Relaxed structures: CaCr2Se4

One point defect at a time was put into CaCr2Se4: Se vacancy (3-fold site); H interstitial. The perfect cell has 28 atoms. Its lattice was held, and the atoms relaxed.

CaCr2Se4 (P2/m), spin-polarized, relaxed in r2SCAN (our DFT code):
{"group": "P2/m", "cell": {"a": 6.394, "b": 3.782, "c": 6.951, "beta": 107.52}, "sites": [["Ca", "1a", 0, 0, 0], ["Cr", "1f", 0, 0.5, 0.5], ["Cr", "1g", 0.5, 0, 0.5], ["Se", "2m", 0.2363, 0, 0.707], ["Se", "2n", 0.2688, 0.5, 0.2911]]}

CaCr2Se4 (P2/m), spin-polarized, relaxed in PBEsol (our DFT code):
{"group": "P2/m", "cell": {"a": 6.315, "b": 3.738, "c": 6.838, "beta": 107.77}, "sites": [["Ca", "1a", 0, 0, 0], ["Cr", "1f", 0, 0.5, 0.5], ["Cr", "1g", 0.5, 0, 0.5], ["Se", "2m", 0.2374, 0, 0.7067], ["Se", "2n", 0.27, 0.5, 0.293]]}

CaCr2Se4 (P2/m), spin-polarized, relaxed in r2SCAN+rVV10 (our DFT code):
{"group": "P2/m", "cell": {"a": 6.367, "b": 3.766, "c": 6.899, "beta": 107.67}, "sites": [["Ca", "1a", 0, 0, 0], ["Cr", "1f", 0, 0.5, 0.5], ["Cr", "1g", 0.5, 0, 0.5], ["Se", "2m", 0.2381, 0, 0.7092], ["Se", "2n", 0.2692, 0.5, 0.2899]]}

CaCr2Se4 (P2/m), spin-polarized, relaxed in LDA (CP2K):
{"group": "P2/m", "cell": {"a": 6.263, "b": 3.711, "c": 6.742, "beta": 107.83}, "sites": [["Ca", "1a", 0, 0, 0], ["Cr", "1f", 0, 0.5, 0.5], ["Cr", "1g", 0.5, 0, 0.5], ["Se", "2m", 0.2388, 0, 0.7087], ["Se", "2n", 0.2703, 0.5, 0.2911]]}

A neutral Se vacancy (3-fold site) in CaCr2Se4 (P2/m), 28-atom cell, spin-polarized, relaxed in r2SCAN (our DFT code):
27
Lattice="4.2904 0 6.6351 -6.3935 7.5643 -0.0103 -6.3935 -7.5643 -0.0103" pbc="T T T"
Ca -6.349 0.029 0.037
Ca -6.349 3.753 0.037
Se -2.138 -3.793 1.919
Se -5.285 -1.914 1.901
Se -8.532 0.011 1.909
Se -2.087 0.036 1.932
Se -5.267 1.891 1.937
Se -2.087 3.746 1.932
Se -5.285 5.696 1.901
Cr -4.229 -3.735 3.34
Cr -7.441 -1.905 3.292
Cr -1.047 -1.877 3.302
Cr -4.251 0.002 3.308
Cr -7.454 1.891 3.291
Cr -4.251 3.78 3.308
Cr -4.229 7.517 3.34
Cr -1.141 1.891 3.404
Se -6.367 -3.821 4.643
Se -3.212 -5.673 4.69
Se -3.161 -1.769 4.75
Se -6.374 -0.001 4.673
Se 0.027 0.039 4.653
Se -3.258 1.891 4.717
Se -6.374 3.783 4.673
Se -3.161 5.551 4.75
Ca -2.185 -3.684 6.517
Ca -2.185 7.466 6.517

A neutral Se vacancy (3-fold site) in CaCr2Se4 (P2/m), 28-atom cell, spin-polarized, relaxed in PBEsol (our DFT code):
27
Lattice="4.2283 0 6.5121 -6.3155 7.4765 -0.0008 -6.3155 -7.4765 -0.0008" pbc="T T T"
Ca -6.29 -3.745 0.008
Ca -12.605 0.007 0.007
Ca -6.32 0 0.034
Ca -6.32 3.738 0.034
Se -2.162 -3.769 1.891
Se -5.221 -1.888 1.909
Se -8.477 0.031 1.891
Se -2.085 0.008 1.894
Se -5.211 1.869 1.912
Se -2.085 3.73 1.894
Se -5.221 5.627 1.909
Cr -7.372 -1.857 3.24
Cr -1.057 -1.881 3.241
Cr -7.372 1.869 3.241
Cr -4.213 -3.731 3.306
Cr -4.181 0 3.256
Cr 2.102 -0.007 3.306
Cr -1.031 1.869 3.262
Cr -4.181 3.739 3.256
Se -3.205 -5.607 4.592
Se -6.308 -3.756 4.571
Se -3.163 -1.868 4.616
Se -6.292 0.008 4.587
Se 0.007 0.018 4.572
Se -3.157 1.869 4.583
Se -6.292 3.731 4.587
Se -3.163 5.606 4.616

A neutral Se vacancy (3-fold site) in CaCr2Se4 (P2/m), 28-atom cell, spin-polarized, relaxed in r2SCAN+rVV10 (our DFT code):
27
Lattice="4.2675 0 6.577 -6.3669 7.5314 -0.0054 -6.3669 -7.5314 -0.0054" pbc="T T T"
Ca -6.326 0.028 0.038
Ca -6.326 3.738 0.038
Se -2.142 -3.781 1.887
Se -5.26 -1.902 1.884
Se -8.509 0.015 1.882
Se -2.089 0.032 1.903
Se -5.24 1.883 1.918
Se -2.089 3.734 1.903
Se -5.26 5.668 1.884
Cr -4.22 -3.726 3.308
Cr -7.416 -1.892 3.27
Cr -1.049 -1.874 3.275
Cr -4.232 0.001 3.285
Cr -7.426 1.883 3.267
Cr -4.232 3.765 3.285
Cr -4.22 7.492 3.308
Cr -1.131 1.883 3.369
Se -6.34 -3.801 4.622
Se 0.027 0.035 4.627
Se -3.208 -5.649 4.66
Se -3.16 -1.776 4.72
Se -6.343 0.002 4.652
Se -3.247 1.883 4.689
Se -6.343 3.764 4.652
Se -3.16 5.542 4.72
Ca -2.162 -3.682 6.481
Ca -2.162 7.448 6.481

A neutral Se vacancy (3-fold site) in CaCr2Se4 (P2/m), 28-atom cell, spin-polarized, relaxed in LDA (CP2K):
27
Lattice="4.1953 0 6.4197 -6.263 7.4218 -0.0028 -6.263 -7.4218 -0.0028" pbc="T T T"
Ca -6.221 0.024 0.042
Ca -6.221 3.687 0.042
Se -2.128 -3.722 1.841
Se -8.391 0.011 1.838
Se -5.166 -1.882 1.85
Se -2.07 0.03 1.859
Se -5.152 1.855 1.873
Se -2.07 3.681 1.859
Se -5.166 5.593 1.85
Cr -7.298 -1.861 3.189
Cr -1.035 -1.85 3.191
Cr -4.163 0.006 3.206
Cr -7.307 1.855 3.18
Cr -4.163 3.705 3.206
Cr -4.131 -3.637 3.267
Cr -1.115 1.855 3.28
Cr -4.131 7.348 3.267
Se -3.178 -5.566 4.524
Se -6.229 -3.742 4.504
Se -6.244 0.005 4.532
Se 0.034 0.031 4.507
Se -6.244 3.706 4.532
Se -3.117 -1.775 4.594
Se -3.207 1.855 4.589
Se -3.117 5.486 4.594
Ca -2.11 -3.66 6.351
Ca -2.11 7.37 6.351

A neutral H interstitial in CaCr2Se4 (P2/m), 28-atom cell, spin-polarized, relaxed in r2SCAN (our DFT code):
29
Lattice="4.2904 0 6.6351 -6.3935 7.5643 -0.0103 -6.3935 -7.5643 -0.0103" pbc="T T T"
Se -5.205 -1.935 1.825
Se -5.205 1.805 1.825
Se -5.228 -5.716 1.87
Se -8.458 -0.065 1.878
Se -8.433 3.7 1.88
Se -2.039 3.734 1.89
Se -5.228 5.585 1.87
Se -1.957 -0.065 1.972
Cr -7.354 -1.933 3.244
Cr -10.526 -0.065 3.22
Cr -7.354 1.803 3.244
Cr -4.164 -3.844 3.252
Cr -0.976 -2.082 3.281
Cr -4.144 -0.065 3.256
Cr -0.976 1.952 3.281
Cr -4.164 3.714 3.252
Se -6.276 -3.795 4.631
Se -6.269 -0.065 4.613
Se 0.11 -0.065 4.65
Se -6.276 3.664 4.631
Se -3.109 -5.744 4.668
Se -3.116 -1.982 4.666
Se -3.116 1.851 4.666
Se -3.109 5.613 4.668
H 0.747 -0.065 5.993
Ca -2.006 -3.85 6.573
Ca -8.365 -0.065 6.565
Ca -2.167 -0.065 6.597
Ca -2.006 3.72 6.573

A neutral H interstitial in CaCr2Se4 (P2/m), 28-atom cell, spin-polarized, relaxed in PBEsol (our DFT code):
29
Lattice="4.2283 0 6.5121 -6.3155 7.4765 -0.0008 -6.3155 -7.4765 -0.0008" pbc="T T T"
Se -5.125 -1.917 1.827
Se -8.363 -0.064 1.844
Se -5.125 1.788 1.827
Se -5.155 -5.659 1.869
Se -2.024 -3.814 1.86
Se -1.95 -0.064 1.932
Se -2.024 3.686 1.86
Se -5.155 5.53 1.869
Cr -4.115 -3.801 3.2
Cr -0.97 -2.046 3.238
Cr -7.269 -1.914 3.188
Cr -10.4 -0.064 3.175
Cr -4.096 -0.064 3.206
Cr -7.269 1.785 3.188
Cr -0.97 1.917 3.238
Cr -4.115 3.672 3.2
Se -6.193 -0.064 4.534
Se 0.113 -0.064 4.539
Se -3.09 -5.682 4.556
Se -6.196 -3.748 4.562
Se -3.104 -1.95 4.571
Se -3.104 1.821 4.571
Se -6.196 3.619 4.562
Se -3.09 5.553 4.556
H 0.688 -0.064 5.947
Ca -1.994 -3.805 6.459
Ca -8.275 -0.064 6.454
Ca -2.117 -0.064 6.485
Ca -1.994 3.676 6.459

A neutral H interstitial in CaCr2Se4 (P2/m), 28-atom cell, spin-polarized, relaxed in r2SCAN+rVV10 (our DFT code):
29
Lattice="4.2675 0 6.577 -6.3669 7.5314 -0.0054 -6.3669 -7.5314 -0.0054" pbc="T T T"
Se -5.177 -1.928 1.808
Se -5.177 1.798 1.808
Se -8.41 3.68 1.85
Se -5.202 -5.693 1.852
Se -8.434 -0.065 1.853
Se -1.957 -0.065 1.943
Se -2.043 3.722 1.855
Se -5.202 5.563 1.852
Cr -4.15 -3.828 3.227
Cr -7.328 -1.926 3.221
Cr -10.49 -0.065 3.203
Cr -4.129 -0.065 3.233
Cr -7.328 1.796 3.221
Cr -4.15 3.698 3.227
Cr -0.975 -2.074 3.253
Cr -0.975 1.944 3.253
Se -3.109 -5.718 4.635
Se -6.245 -3.776 4.614
Se -3.115 -1.973 4.634
Se -6.241 -0.065 4.593
Se 0.109 -0.065 4.633
Se -3.115 1.844 4.634
Se -6.245 3.646 4.614
Se -3.109 5.588 4.635
H 0.767 -0.065 5.971
Ca -2.004 -3.833 6.519
Ca -8.338 -0.065 6.515
Ca -2.156 -0.065 6.542
Ca -2.004 3.703 6.519

A neutral H interstitial in CaCr2Se4 (P2/m), 28-atom cell, spin-polarized, relaxed in LDA (CP2K):
29
Lattice="4.1953 0 6.4197 -6.263 7.4218 -0.0028 -6.263 -7.4218 -0.0028" pbc="T T T"
Se -5.107 -5.618 1.826
Se -2.015 -3.789 1.817
Se -5.08 -1.903 1.786
Se -8.303 -0.064 1.804
Se -5.08 1.775 1.786
Se -2.015 3.661 1.817
Se -5.107 5.49 1.826
Se -1.941 -0.064 1.886
Cr -7.21 -1.9 3.14
Cr -10.321 -0.064 3.125
Cr -7.21 1.772 3.14
Cr -4.082 -3.773 3.151
Cr -0.96 -2.033 3.187
Cr -4.064 -0.064 3.159
Cr -0.96 1.905 3.187
Cr -4.082 3.645 3.151
Se -3.071 -5.64 4.501
Se -6.139 -3.72 4.506
Se -3.083 -1.936 4.513
Se -6.137 -0.064 4.479
Se 0.113 -0.064 4.507
Se -3.083 1.808 4.513
Se -6.139 3.592 4.506
Se -3.071 5.512 4.501
H 0.755 -0.064 5.883
Ca -1.978 -3.777 6.363
Ca -8.205 -0.064 6.358
Ca -2.099 -0.064 6.388
Ca -1.978 3.649 6.363
